Relaxed point defects in HfSnPt (F-43m)

Each is one defect in a periodic cell, named by the atoms that it adds and removes. Nearby atoms may have rearranged, and its site needn't be the most stable one. Unless it was free, the lattice is the bulk crystal's, which may come from another functional.

One Hf vacancy (Hf15Pt16Sn16, charge -3, atomic moments summing to 0.7 μB), relaxed in r2SCAN+rVV10:
47
Lattice="-6.3232 6.3232 -6.3232 6.3232 6.3232 -6.3232 -6.3232 -6.3232 -6.3232" pbc="T T T"
Sn -6.321 6.323 -15.959
Hf -6.337 3.168 -15.811
Hf -3.167 6.335 -15.81
Pt -7.903 1.564 -14.207
Pt -4.76 4.76 -14.232
Pt -1.568 7.91 -14.211
Hf -3.157 3.153 -12.673
Hf -6.312 0.002 -12.647
Sn -6.322 3.165 -12.645
Sn -3.165 6.323 -12.646
Hf -0.005 6.321 -12.647
Pt -7.903 -1.558 -11.085
Pt -4.735 1.568 -11.081
Pt -1.569 4.734 -11.08
Pt 1.562 7.906 -11.083
Pt -10.969 1.666 -10.983
Pt -1.674 10.967 -10.973
Hf -6.337 -3.162 -9.482
Sn -6.322 0.005 -9.484
Hf -3.157 -0.024 -9.496
Sn -3.126 3.128 -9.522
Hf -6.318 3.17 -9.479
Hf 0.019 3.157 -9.493
Hf -3.167 6.322 -9.482
Sn -0.002 6.323 -9.485
Hf 3.164 6.343 -9.478
Sn -6.318 6.323 -9.359
Pt -4.66 4.672 -7.977
Pt -4.76 -1.583 -7.889
Pt -1.569 1.569 -7.915
Pt 1.586 4.76 -7.89
Sn -6.321 -3.31 -6.326
Hf -3.168 -3.161 -6.314
Sn -3.165 0.003 -6.326
Hf -0.005 0.002 -6.329
Hf -3.167 3.168 -6.327
Sn -0.002 3.164 -6.326
Hf 3.164 3.171 -6.306
Sn -6.318 3.291 -6.327
Sn -3.276 6.323 -6.326
Sn 3.324 6.325 -6.325
Pt -1.569 -1.561 -4.74
Pt 1.562 1.566 -4.743
Sn -3.202 3.203 -3.204
Sn -3.122 -3.122 -3.125
Sn 3.121 3.122 -3.123
Pt -1.674 1.676 -1.682

One Pt vacancy (Hf16Pt15Sn16, charge -2, atomic moments summing to 1.3 μB), relaxed in r2SCAN+rVV10:
47
Lattice="-6.3232 6.3232 -6.3232 6.3232 6.3232 -6.3232 -6.3232 -6.3232 -6.3232" pbc="T T T"
Hf -3.267 6.416 -15.907
Hf -6.323 3.172 -15.809
Pt -4.747 4.738 -14.228
Hf -3.149 3.163 -12.652
Hf -6.323 6.32 -12.662
Sn -3.161 6.323 -12.662
Hf -12.542 0.092 -12.557
Sn -9.551 0.068 -12.582
Sn -6.341 3.161 -12.649
Pt -4.742 1.58 -11.069
Pt -1.581 4.741 -11.071
Sn 0.066 0.067 -9.555
Hf 0.106 3.065 -9.585
Hf -6.323 -3.16 -9.478
Sn -3.161 -3.161 -9.475
Sn -9.484 -3.149 -9.487
Sn -6.341 0.001 -9.489
Hf -3.149 -0.002 -9.487
Hf -6.336 3.162 -9.487
Sn -3.144 3.161 -9.488
Hf -3.162 6.32 -9.478
Sn 0 6.31 -9.488
Pt -4.747 -1.578 -7.911
Pt -7.904 1.581 -7.908
Pt -1.581 1.578 -7.908
Pt -4.739 4.739 -7.911
Pt 1.586 4.745 -7.905
Pt -1.581 7.902 -7.908
Sn -6.257 -3.228 -6.259
Hf -6.323 -0.012 -6.329
Sn -3.161 -0.012 -6.326
Sn -6.324 3.174 -6.326
Hf -3.162 3.172 -6.33
Sn 0 3.162 -6.34
Hf 3.16 3.163 -6.339
Hf -0.012 6.32 -6.329
Sn 3.179 6.325 -6.325
Hf -3.267 -3.257 -6.233
Pt -1.581 -1.582 -4.745
Pt -4.742 1.58 -4.746
Pt 1.581 1.58 -4.746
Pt -1.581 4.741 -4.748
Pt 4.742 4.741 -4.746
Sn -3.227 -3.228 -3.231
Hf -3.163 -0.012 -3.163
Sn -0.001 0 -3.153
Pt -1.581 1.581 -1.585

One Pt vacancy (Hf16Pt15Sn16, charge -3, atomic moments summing to 0.7 μB), relaxed in r2SCAN+rVV10:
47
Lattice="-6.3232 6.3232 -6.3232 6.3232 6.3232 -6.3232 -6.3232 -6.3232 -6.3232" pbc="T T T"
Hf -3.275 6.429 -15.919
Hf -6.323 3.174 -15.81
Pt -4.752 4.731 -14.22
Hf -3.146 3.161 -12.651
Hf -6.323 6.321 -12.663
Sn -3.162 6.324 -12.659
Sn -3.141 0.003 -12.646
Sn -9.555 0.077 -12.573
Sn 0.07 3.086 -12.574
Sn -6.345 3.159 -12.646
Hf -12.533 0.105 -12.545
Pt -4.743 1.58 -11.069
Pt -1.579 4.742 -11.072
Pt -1.579 11.063 -11.068
Sn 0.07 0.076 -9.564
Sn -9.555 3.087 -9.563
Hf 0.114 3.052 -9.598
Sn -9.485 -3.151 -9.488
Hf -6.323 -3.161 -9.476
Sn -3.162 -3.162 -9.477
Sn -6.345 0.003 -9.491
Hf -3.146 -0.001 -9.488
Hf -6.34 3.161 -9.489
Sn -3.14 3.159 -9.49
Hf -3.161 6.321 -9.476
Sn 0 6.313 -9.489
Pt -4.751 -1.57 -7.919
Pt -7.906 1.583 -7.906
Pt -1.579 1.578 -7.907
Pt -4.735 4.731 -7.919
Pt 1.591 4.752 -7.898
Pt -1.582 7.901 -7.91
Hf -6.323 -0.014 -6.328
Sn -3.161 -0.009 -6.325
Sn -6.324 3.172 -6.326
Hf -3.162 3.174 -6.329
Sn 0 3.161 -6.337
Hf 3.16 3.162 -6.34
Hf -0.015 6.321 -6.328
Hf -3.275 -3.27 -6.221
Pt -1.583 -1.58 -4.744
Pt -4.742 1.581 -4.747
Pt 1.581 1.58 -4.746
Pt -1.583 4.74 -4.749
Hf -3.163 -0.014 -3.165
Sn -0.001 0.001 -3.155
Pt -1.579 1.582 -1.587

One Sn vacancy (Hf16Pt16Sn15, charge -2), relaxed in r2SCAN+rVV10:
47
Lattice="-6.3232 6.3232 -6.3232 6.3232 6.3232 -6.3232 -6.3232 -6.3232 -6.3232" pbc="T T T"
Sn -6.338 6.306 -15.801
Pt -7.911 1.592 -14.206
Pt -4.741 4.74 -14.229
Hf -3.159 9.478 -12.859
Hf -3.162 3.159 -12.653
Sn -3.153 6.328 -12.653
Sn -9.487 0.011 -12.641
Sn -6.328 3.17 -12.642
Pt -4.744 1.573 -11.075
Pt -1.584 4.743 -11.068
Pt -1.588 11.054 -11.096
Pt 1.54 1.548 -11.047
Sn -6.306 -0.017 -9.492
Hf -3.162 -0.011 -9.491
Hf -9.48 0.061 -9.485
Hf -6.405 3.16 -9.489
Sn -3.176 3.162 -9.489
Hf 0.035 3.161 -9.49
Hf -3.162 6.332 -9.487
Sn -0.014 6.342 -9.502
Sn -3.157 9.485 -9.489
Hf -0.011 9.485 -9.489
Pt -7.898 -4.74 -7.904
Pt -4.726 -1.596 -7.882
Pt -7.873 1.54 -7.926
Pt -1.584 1.58 -7.91
Pt -4.746 4.748 -7.905
Pt 1.54 4.774 -7.934
Sn -6.317 -3.162 -6.32
Hf -6.314 -0.009 -6.326
Sn -3.153 -0.004 -6.323
Hf 0.008 0.008 -6.33
Sn -6.328 3.153 -6.334
Hf -3.162 3.164 -6.326
Sn 0.007 3.163 -6.335
Hf -6.324 6.319 -6.325
Hf 0.001 6.325 -6.331
Sn 3.159 6.312 -6.338
Hf -3.158 -3.156 -6.119
Pt -4.741 1.584 -4.75
Pt 1.596 1.595 -4.773
Pt -1.575 4.739 -4.753
Pt -1.549 -1.541 -4.728
Hf -3.157 -0.058 -3.171
Sn 0.018 0.019 -3.161
Sn -3.158 3.162 -3.165
Hf 0.017 3.162 -3.166

One interstitial Hf atom (Hf17Pt16Sn16, charge +2, atomic moments summing to 1.6 μB), relaxed in r2SCAN+rVV10:
49
Lattice="-6.3232 6.3232 -6.3232 6.3232 6.3232 -6.3232 -6.3232 -6.3232 -6.3232" pbc="T T T"
Sn -6.275 6.269 -15.76
Pt -4.762 4.76 -14.245
Hf -3.234 3.234 -12.721
Hf -6.335 0.008 -12.638
Hf -9.476 3.154 -12.645
Sn -6.334 3.161 -12.646
Sn -3.162 6.331 -12.645
Hf -0.005 6.335 -12.641
Hf -3.154 9.468 -12.643
Pt -4.73 1.579 -11.066
Hf -1.596 1.587 -11.058
Pt 1.559 1.566 -11.08
Pt -1.574 4.73 -11.063
Pt -4.739 7.905 -11.066
Pt -1.564 11.077 -11.084
Hf -9.476 0.001 -9.492
Sn -6.334 -0.001 -9.484
Hf -6.344 3.144 -9.502
Sn -9.482 3.155 -9.491
Sn -6.32 6.319 -9.511
Hf -3.143 6.347 -9.5
Sn 0.004 6.337 -9.483
Sn -3.157 9.483 -9.489
Hf -0.004 9.473 -9.49
Hf -3.234 -0.076 -9.412
Sn -3.215 3.219 -9.426
Hf 0.076 3.238 -9.408
Pt -4.762 -1.6 -7.885
Pt -7.907 1.577 -7.908
Pt -1.574 1.582 -7.916
Pt -4.736 4.737 -7.909
Pt 1.597 4.757 -7.889
Pt -1.578 7.905 -7.907
Sn -6.275 -3.115 -6.376
Hf -6.243 6.237 -6.408
Sn 3.114 6.269 -6.377
Sn -3.162 0.001 -6.315
Hf -0.005 0.004 -6.311
Sn -6.319 3.134 -6.327
Hf -3.143 3.145 -6.299
Sn 0.003 3.163 -6.309
Sn -3.139 6.32 -6.325
Pt -1.584 -1.585 -4.746
Pt -4.739 1.579 -4.741
Pt -1.578 4.738 -4.74
Hf -3.154 0.002 -3.178
Sn -3.157 3.157 -3.162
Hf -0.004 3.156 -3.173
Pt -1.564 1.562 -1.568

One interstitial Hf atom (Hf17Pt16Sn16, charge +3, atomic moments summing to 0.8 μB), relaxed in r2SCAN+rVV10:
49
Lattice="-6.3232 6.3232 -6.3232 6.3232 6.3232 -6.3232 -6.3232 -6.3232 -6.3232" pbc="T T T"
Sn -6.27 6.26 -15.753
Pt -1.577 1.576 -14.203
Pt -4.749 4.752 -14.237
Hf -3.239 3.247 -12.737
Sn -3.167 6.347 -12.652
Hf -6.328 0.006 -12.64
Hf -9.466 3.143 -12.634
Sn -6.333 3.161 -12.646
Hf -0.015 6.344 -12.636
Hf -3.155 9.474 -12.644
Pt -1.577 -1.558 -11.069
Pt -4.701 1.581 -11.065
Pt 1.549 1.561 -11.084
Pt -7.905 4.736 -11.065
Pt -1.592 4.72 -11.081
Pt 1.581 7.903 -11.064
Hf -1.564 1.599 -11.046
Hf -9.465 0.011 -9.503
Sn -6.333 -0.001 -9.484
Hf -6.343 3.145 -9.501
Sn -9.485 3.156 -9.489
Sn -6.321 6.322 -9.505
Hf -3.142 6.345 -9.502
Sn 0.002 6.327 -9.486
Sn -3.159 9.469 -9.485
Hf -0.011 9.464 -9.495
Hf -3.239 -0.091 -9.399
Sn -3.215 3.221 -9.425
Hf 0.073 3.242 -9.403
Pt -4.749 -1.592 -7.893
Pt -7.905 1.58 -7.91
Pt -1.592 1.564 -7.926
Pt -4.736 4.735 -7.911
Pt 1.601 4.761 -7.884
Pt -1.576 7.901 -7.906
Sn -6.27 -3.108 -6.385
Hf -6.246 6.233 -6.413
Sn 3.119 6.272 -6.374
Sn -3.167 -0.006 -6.298
Hf -0.015 0.01 -6.301
Sn -6.321 3.141 -6.324
Hf -3.142 3.144 -6.3
Sn 0.002 3.159 -6.318
Sn -3.138 6.315 -6.331
Pt 1.581 1.582 -4.743
Pt -1.576 4.739 -4.745
Hf -3.155 0.001 -3.172
Sn -3.159 3.161 -3.177
Hf -0.011 3.151 -3.182

One interstitial Pt atom (Hf16Pt17Sn16, charge +1, atomic moments summing to 0.9 μB), loosely relaxed in r2SCAN+rVV10:
49
Lattice="-6.3232 6.3232 -6.3232 6.3232 6.3232 -6.3232 -6.3232 -6.3232 -6.3232" pbc="T T T"
Sn -3.162 3.166 -15.806
Sn -6.295 6.271 -15.78
Pt -7.904 1.579 -14.22
Pt -4.739 4.743 -14.225
Sn -6.327 3.167 -12.651
Hf -3.193 3.213 -12.668
Sn -3.164 6.341 -12.651
Hf -3.164 9.47 -12.652
Hf -6.327 0.004 -12.645
Hf -9.479 3.154 -12.645
Hf -6.321 6.324 -12.641
Pt -11.051 1.578 -11.067
Pt -4.756 1.579 -11.067
Pt -1.571 1.582 -11.061
Pt -1.58 4.794 -11.067
Pt -1.58 11.011 -11.068
Hf -3.194 -0.058 -9.467
Hf -9.479 0.003 -9.489
Sn -6.327 -0.008 -9.482
Hf -6.328 3.154 -9.489
Sn -3.188 3.208 -9.458
Hf 0.035 3.216 -9.465
Sn -6.32 6.316 -9.483
Hf -3.164 6.334 -9.482
Sn 0.005 6.342 -9.481
Sn -3.164 9.464 -9.482
Hf 0.004 9.469 -9.483
Pt -4.739 -1.588 -7.909
Pt -7.903 1.578 -7.914
Pt -1.58 1.579 -7.905
Pt -4.744 4.734 -7.903
Pt 1.581 4.746 -7.908
Sn -6.295 -3.114 -6.353
Sn 3.137 6.276 -6.351
Hf -6.319 0.01 -6.329
Sn -3.162 -0.008 -6.327
Sn -6.319 3.139 -6.327
Hf -3.162 3.157 -6.318
Sn 0.003 3.166 -6.327
Hf -6.289 6.264 -6.346
Sn -3.157 6.315 -6.328
Pt -1.58 -1.58 -4.744
Pt -4.73 1.578 -4.744
Pt 1.571 1.579 -4.744
Pt -1.58 4.738 -4.745
Sn -3.156 -3.157 -3.159
Hf -3.161 0 -3.17
Hf 0.002 3.158 -3.171
Pt -1.579 1.578 -1.582

One interstitial Sn atom (Hf16Pt16Sn17, charge -2), loosely relaxed in r2SCAN+rVV10:
49
Lattice="-6.3232 6.3232 -6.3232 6.3232 6.3232 -6.3232 -6.3232 -6.3232 -6.3232" pbc="T T T"
Pt -4.83 7.742 -17.471
Sn -6.33 6.285 -15.817
Pt -4.73 4.744 -14.241
Hf -9.445 3.104 -12.806
Sn -6.292 3.137 -12.654
Hf -3.168 3.135 -12.671
Hf -6.31 6.307 -12.667
Sn -3.161 6.303 -12.643
Sn 0.03 9.41 -12.614
Hf -3.215 9.429 -12.494
Pt -7.801 4.776 -11.197
Pt -7.921 -1.579 -11.058
Pt -4.692 1.506 -11.099
Pt -1.628 4.695 -11.097
Pt -4.796 7.846 -11.043
Pt 1.59 7.906 -11.042
Pt -1.58 11.014 -11.018
Sn 2.2 3.874 -10.417
Sn -9.487 -3.117 -9.488
Hf -3.165 -0.066 -9.488
Sn -6.325 -0.032 -9.48
Hf -9.488 0.071 -9.488
Hf -6.133 3.084 -9.525
Sn -3.158 3.125 -9.488
Hf -0.183 3.084 -9.462
Sn -6.31 6.271 -9.491
Hf -3.161 6.28 -9.49
Sn -0.016 6.265 -9.488
Hf 3.154 6.398 -9.487
Sn -3.165 9.41 -9.485
Hf 0.016 9.456 -9.476
Sn -8.449 3.938 -8.488
Pt -4.75 -1.628 -7.954
Pt -1.631 1.506 -7.881
Pt -4.694 4.695 -7.885
Pt -1.533 7.845 -7.933
Pt -7.83 1.431 -7.834
Pt 1.469 4.778 -7.775
Sn -6.349 -3.232 -6.356
Hf -6.378 6.214 -6.378
Hf -6.281 -0.097 -6.285
Sn -3.179 -0.04 -6.326
Hf -3.158 3.135 -6.307
Sn -0.041 3.136 -6.322
Sn -3.168 6.299 -6.332
Hf -0.018 6.308 -6.309
Sn 3.173 6.285 -6.322
Hf -0.021 3.135 -3.177
Pt -1.593 1.587 -1.61

One interstitial Sn atom (Hf16Pt16Sn17, charge -1, atomic moments summing to 0.9 μB), relaxed in r2SCAN+rVV10:
49
Lattice="-6.3232 6.3232 -6.3232 6.3232 6.3232 -6.3232 -6.3232 -6.3232 -6.3232" pbc="T T T"
Sn -6.325 6.285 -15.817
Pt -4.741 4.741 -14.231
Pt -1.522 7.78 -14.165
Hf -9.459 3.073 -12.814
Sn -6.305 3.123 -12.66
Hf -3.167 3.136 -12.669
Hf -6.324 6.292 -12.657
Hf -0.054 12.545 -12.698
Sn -3.163 6.29 -12.646
Sn 0.033 9.417 -12.612
Hf -3.199 9.395 -12.487
Pt -7.823 4.728 -11.165
Pt -11.137 1.441 -11.142
Pt -4.704 1.512 -11.094
Pt -1.623 4.697 -11.086
Pt -4.784 7.841 -11.04
Pt 1.588 7.91 -11.047
Pt -1.581 11.014 -11.021
Sn 2.215 3.922 -10.425
Sn -9.487 -3.102 -9.488
Hf -3.164 -0.062 -9.487
Sn -6.329 -0.034 -9.481
Hf -9.488 0.069 -9.489
Hf -6.148 3.07 -9.518
Sn -3.16 3.122 -9.488
Hf -0.171 3.074 -9.468
Sn -6.313 6.277 -9.493
Hf -3.161 6.275 -9.489
Sn -0.009 6.269 -9.484
Hf 3.155 6.438 -9.489
Sn -3.166 9.422 -9.486
Hf 0.016 9.458 -9.477
Sn -8.466 3.997 -8.481
Pt -4.751 -1.627 -7.951
Pt -1.621 1.513 -7.885
Pt -4.699 4.694 -7.896
Pt -1.545 7.841 -7.938
Pt 1.499 4.729 -7.803
Sn -6.352 -3.225 -6.356
Hf -6.283 -0.089 -6.288
Sn -3.172 -0.041 -6.331
Hf -3.158 3.134 -6.31
Sn -0.026 3.122 -6.317
Sn -3.166 6.286 -6.331
Hf -0.005 6.293 -6.32
Sn 3.167 6.287 -6.314
Pt -1.588 4.741 -4.745
Hf -0.022 3.137 -3.175
Pt -1.593 1.592 -1.606

Hf in place of one Pt atom (Hf17Pt15Sn16, charge +1, atomic moments summing to 0.8 μB), loosely relaxed in r2SCAN+rVV10:
48
Lattice="-6.3232 6.3232 -6.3232 6.3232 6.3232 -6.3232 -6.3232 -6.3232 -6.3232" pbc="T T T"
Sn -6.361 6.283 -15.774
Hf -3.085 6.238 -15.727
Pt -4.749 4.704 -14.197
Pt -1.56 7.902 -14.203
Hf -3.182 3.166 -12.659
Hf -0.023 6.327 -12.661
Sn -9.486 0.009 -12.64
Sn -3.188 0.014 -12.634
Sn -6.328 3.144 -12.634
Sn -3.191 6.338 -12.646
Sn 0.005 9.465 -12.634
Pt -4.756 1.578 -11.07
Pt -1.632 4.781 -11.069
Pt 1.571 7.902 -11.071
Hf 1.488 1.602 -11.047
Sn -6.328 0.015 -9.505
Hf -3.182 -0.011 -9.483
Sn -3.185 3.146 -9.503
Sn -9.48 3.156 -9.493
Hf -6.324 3.168 -9.481
Hf -3.16 6.313 -9.486
Sn 0.005 6.338 -9.503
Hf 3.159 6.317 -9.485
Hf -0.024 9.476 -9.479
Sn 3.131 9.479 -9.505
Hf -0.129 3.29 -9.359
Pt 4.691 7.896 -7.951
Pt -4.749 -1.548 -7.944
Pt -1.632 1.58 -7.868
Pt -4.755 4.713 -7.936
Pt 1.572 4.77 -7.879
Pt -1.561 7.903 -7.938
Hf 6.193 6.197 -6.452
Sn -6.361 -3.125 -6.366
Hf -3.084 -3.078 -6.411
Sn -3.191 0.002 -6.311
Hf -0.023 -0.012 -6.322
Sn 0.004 3.146 -6.311
Hf -3.16 3.163 -6.335
Hf 3.158 3.164 -6.332
Hf -0.005 6.313 -6.336
Pt 4.69 4.697 -4.752
Pt -1.56 -1.554 -4.747
Pt 1.571 1.577 -4.747
Pt -1.561 4.711 -4.745
Sn 0.005 0.014 -3.184
Sn 3.13 3.143 -3.169
Hf -0.024 3.169 -3.173

Hf in place of one Pt atom (Hf17Pt15Sn16, charge -1, atomic moments summing to 1.1 μB), loosely relaxed in r2SCAN+rVV10:
48
Lattice="-6.3232 6.3232 -6.3232 6.3232 6.3232 -6.3232 -6.3232 -6.3232 -6.3232" pbc="T T T"
Hf -3.125 6.263 -15.752
Pt -4.76 4.703 -14.194
Pt -1.565 7.903 -14.198
Hf -3.169 3.165 -12.655
Sn -0.028 3.175 -12.666
Hf -0.022 6.315 -12.655
Sn -3.179 0.015 -12.636
Sn -6.331 3.147 -12.635
Sn -3.191 6.334 -12.646
Sn -0.003 9.469 -12.639
Pt -4.757 1.579 -11.07
Hf 1.563 1.576 -11.065
Pt -1.635 4.781 -11.069
Pt 1.565 7.902 -11.07
Hf -6.345 -3.158 -9.484
Sn -6.34 0.013 -9.502
Hf -3.168 -0.008 -9.483
Sn -0.027 -0.022 -9.466
Sn -3.18 3.147 -9.505
Hf -6.344 3.164 -9.486
Sn 3.16 3.17 -9.471
Hf -3.171 6.316 -9.481
Sn -0.003 6.329 -9.503
Hf 3.152 6.313 -9.483
Hf -0.021 9.486 -9.485
Sn 3.132 9.481 -9.501
Hf -0.091 3.244 -9.412
Pt -4.76 -1.541 -7.949
Pt -1.627 1.579 -7.869
Pt -4.757 4.7 -7.944
Pt 1.567 4.776 -7.868
Pt -1.56 7.901 -7.942
Pt 4.688 7.902 -7.949
Hf -3.104 -3.084 -6.404
Hf 6.236 6.242 -6.407
Sn -3.192 0.004 -6.314
Hf -0.021 -0.006 -6.33
Sn -0.002 3.149 -6.313
Hf -3.173 3.163 -6.333
Hf 3.15 3.164 -6.331
Sn -3.162 6.306 -6.338
Hf -0.02 6.319 -6.333
Pt -1.56 -1.55 -4.745
Pt 1.565 1.579 -4.745
Pt -1.564 4.708 -4.748
Pt 4.696 4.701 -4.747
Sn -0.004 0.013 -3.172
Sn 3.13 3.149 -3.17

Hf in place of one Pt atom (Hf17Pt15Sn16, charge -3, atomic moments summing to 0.8 μB), loosely relaxed in r2SCAN+rVV10:
48
Lattice="-6.3232 6.3232 -6.3232 6.3232 6.3232 -6.3232 -6.3232 -6.3232 -6.3232" pbc="T T T"
Hf -6.341 3.172 -15.812
Hf -3.158 6.285 -15.772
Pt -4.774 4.698 -14.186
Pt -1.568 7.916 -14.198
Hf -3.157 3.162 -12.654
Sn -0.013 3.164 -12.653
Hf -0.019 6.314 -12.656
Sn -3.166 0.015 -12.637
Sn -6.351 3.148 -12.637
Sn -3.188 6.331 -12.646
Sn -0.009 9.484 -12.642
Pt -4.758 1.58 -11.073
Pt -1.624 4.775 -11.077
Pt 1.561 7.905 -11.072
Hf -11.034 1.543 -11.033
Hf -6.343 -3.157 -9.479
Sn -6.348 0.013 -9.501
Hf -3.164 -0.003 -9.489
Sn -0.04 -0.017 -9.47
Sn -3.166 3.146 -9.505
Hf -6.358 3.159 -9.495
Hf -0.018 3.182 -9.466
Sn 3.154 3.188 -9.474
Hf -3.18 6.317 -9.486
Sn -0.008 6.325 -9.499
Hf 3.142 6.317 -9.487
Sn 3.135 9.484 -9.496
Pt -4.753 4.694 -7.958
Pt -4.77 -1.54 -7.948
Pt -1.63 1.575 -7.871
Pt 1.574 4.787 -7.865
Pt -1.566 7.899 -7.946
Pt 4.696 7.908 -7.944
Sn -3.164 6.304 -6.36
Hf -3.173 -3.141 -6.347
Sn -3.191 0.002 -6.318
Hf -0.017 -0.001 -6.337
Hf -3.183 3.17 -6.333
Sn -0.009 3.153 -6.326
Hf 3.139 3.163 -6.338
Hf -6.341 6.3 -6.349
Hf -0.032 6.325 -6.329
Pt -1.567 4.708 -4.758
Pt -1.568 -1.545 -4.743
Pt 1.561 1.581 -4.745
Pt 4.691 4.703 -4.744
Sn -0.009 0.009 -3.167
Sn 3.132 3.153 -3.165

Sn in place of one Pt atom (Hf16Pt15Sn17, charge -2), loosely relaxed in r2SCAN+rVV10:
48
Lattice="-6.3232 6.3232 -6.3232 6.3232 6.3232 -6.3232 -6.3232 -6.3232 -6.3232" pbc="T T T"
Hf -6.315 3.159 -15.787
Hf -3.203 6.459 -15.814
Sn -6.38 6.257 -15.715
Pt -7.889 1.588 -14.209
Pt -4.729 4.747 -14.193
Pt -1.534 7.907 -14.178
Hf -6.307 0.04 -12.608
Sn -3.204 0.041 -12.607
Sn -6.328 3.179 -12.632
Hf -3.158 3.179 -12.636
Sn -3.14 6.339 -12.631
Hf -6.282 6.356 -12.633
Sn -11.359 1.216 -11.43
Pt -7.887 -1.563 -11.059
Pt -1.559 4.765 -11.055
Pt -4.736 1.608 -11.041
Pt 1.604 7.916 -11.037
Pt -1.618 11.025 -11.029
Sn -9.493 -3.104 -9.495
Hf -6.313 -3.14 -9.487
Sn -6.327 0.017 -9.471
Hf -3.158 0.012 -9.471
Sn -3.087 3.148 -9.501
Hf 0.188 3.134 -9.518
Hf -6.342 3.168 -9.482
Sn 3.163 3.191 -9.462
Hf -3.148 6.326 -9.5
Sn 0.014 6.334 -9.463
Hf 3.164 6.32 -9.476
Sn -6.29 6.355 -9.549
Sn -3.17 -3.17 -9.428
Pt -4.697 4.683 -7.964
Pt -4.729 -1.543 -7.901
Pt -1.555 1.593 -7.888
Pt 1.584 4.814 -7.836
Hf -6.612 6.019 -6.629
Sn -6.378 -3.063 -6.386
Sn -3.053 6.222 -6.422
Hf -6.283 0.018 -6.294
Sn -3.139 0.018 -6.311
Sn -6.291 3.099 -6.295
Hf -3.145 3.147 -6.323
Sn 0.015 3.185 -6.316
Hf 3.163 3.172 -6.332
Hf -3.205 -3.164 -6.186
Pt -1.531 -1.526 -4.742
Pt 1.604 1.612 -4.733
Pt -1.616 1.621 -1.62

Sn in place of one Pt atom (Hf16Pt15Sn17, charge -4), loosely relaxed in r2SCAN+rVV10:
48
Lattice="-6.3232 6.3232 -6.3232 6.3232 6.3232 -6.3232 -6.3232 -6.3232 -6.3232" pbc="T T T"
Sn -9.474 3.145 -15.777
Sn -6.436 6.208 -15.701
Pt -4.73 4.742 -14.235
Sn -6.314 3.167 -12.658
Hf -3.182 3.169 -12.663
Sn -3.154 6.337 -12.688
Hf -3.138 9.477 -12.677
Sn -3.14 0.009 -12.638
Hf -6.291 6.333 -12.643
Hf -9.477 3.038 -12.544
Pt -4.713 1.574 -11.073
Pt -7.834 4.774 -11.076
Pt -1.612 4.788 -11.078
Pt -4.702 7.899 -11.069
Pt -1.603 11.018 -11.063
Sn 1.13 1.623 -11.045
Hf -9.482 0.107 -9.612
Sn -9.475 -3.129 -9.503
Sn -6.315 -0.011 -9.48
Hf -3.177 -0.016 -9.479
Sn -3.153 3.146 -9.502
Sn -9.417 3.169 -9.477
Hf -6.306 3.155 -9.493
Sn -6.29 6.326 -9.509
Hf -3.14 6.324 -9.461
Sn 0.036 6.349 -9.498
Hf 0.034 9.473 -9.505
Hf -0.119 3.323 -9.323
Pt -4.724 4.691 -7.957
Pt -4.729 -1.586 -7.907
Pt -7.834 1.572 -7.873
Pt -1.61 1.567 -7.861
Pt 1.605 4.787 -7.86
Pt -1.509 7.906 -7.945
Sn -6.45 -3.041 -6.451
Hf -6.402 6.19 -6.457
Hf -6.291 0.007 -6.314
Sn -3.154 -0.04 -6.311
Sn -6.29 3.139 -6.322
Hf -3.139 3.185 -6.325
Sn 0.036 3.15 -6.299
Sn -3.107 6.315 -6.332
Hf 0.013 6.319 -6.329
Pt -4.702 1.579 -4.75
Pt -1.509 4.703 -4.742
Hf -3.139 -0.031 -3.171
Hf 0.034 3.143 -3.178
Pt -1.606 1.582 -1.632

Sn in place of one Pt atom (Hf16Pt15Sn17, charge -1, atomic moments summing to 0.6 μB), loosely relaxed in r2SCAN+rVV10:
48
Lattice="-6.3232 6.3232 -6.3232 6.3232 6.3232 -6.3232 -6.3232 -6.3232 -6.3232" pbc="T T T"
Hf -6.316 3.149 -15.789
Sn -9.493 3.152 -15.761
Hf -3.175 6.426 -15.814
Sn -6.386 6.235 -15.708
Pt -7.896 1.59 -14.209
Pt -4.722 4.744 -14.192
Pt -1.544 7.908 -14.184
Hf -6.306 0.037 -12.612
Sn -3.199 0.041 -12.608
Sn -6.326 3.177 -12.631
Hf -3.163 3.177 -12.637
Sn -3.137 6.335 -12.632
Hf -6.289 6.351 -12.627
Pt -7.896 -1.56 -11.059
Pt -1.546 4.758 -11.054
Pt -4.737 1.605 -11.044
Pt -1.611 11.025 -11.029
Sn -9.493 -3.113 -9.497
Hf -6.316 -3.14 -9.5
Sn -6.325 0.018 -9.471
Hf -3.163 0.012 -9.472
Sn -3.094 3.148 -9.501
Hf -6.333 3.17 -9.479
Hf 0.138 3.154 -9.495
Sn 3.171 3.194 -9.454
Hf -3.142 6.324 -9.501
Sn 0.017 6.335 -9.462
Hf 3.171 6.325 -9.474
Sn -6.292 6.353 -9.547
Pt -4.697 4.692 -7.957
Pt -4.722 -1.543 -7.905
Pt -1.546 1.595 -7.891
Pt 1.59 4.812 -7.837
Hf -6.607 6.027 -6.622
Sn -6.385 -3.059 -6.413
Sn -3.071 6.241 -6.407
Hf -6.288 0.022 -6.298
Sn -3.137 0.017 -6.314
Sn -6.292 3.102 -6.296
Hf -3.141 3.148 -6.325
Sn 0.017 3.187 -6.314
Hf 3.171 3.175 -6.324
Hf -3.175 -3.166 -6.222
Sn -5.059 -5.059 -5.061
Pt -1.544 -1.535 -4.741
Pt -4.718 1.587 -4.721
Pt 1.605 1.604 -4.739
Pt -1.611 1.62 -1.624
